Relaxed crystal structures

GeTe (P213), relaxed in r2SCAN+rVV10:
{"group": "P2_13", "cell": {"a": 6.022}, "sites": [["Ge", "4a", 0.0313, 0.0313, 0.0313], ["Te", "4a", 0.5013, 0.5013, 0.5013]]}

SiTe (P213), relaxed in r2SCAN+rVV10:
{"group": "P2_13", "cell": {"a": 5.857}, "sites": [["Si", "4a", 0.029, 0.029, 0.029], ["Te", "4a", 0.5024, 0.5024, 0.5024]]}

GePo (P213), relaxed in r2SCAN+rVV10:
{"group": "P2_13", "cell": {"a": 6.176}, "sites": [["Ge", "4a", 0.0371, 0.0371, 0.0371], ["Po", "4a", 0.4958, 0.4958, 0.4958]]}
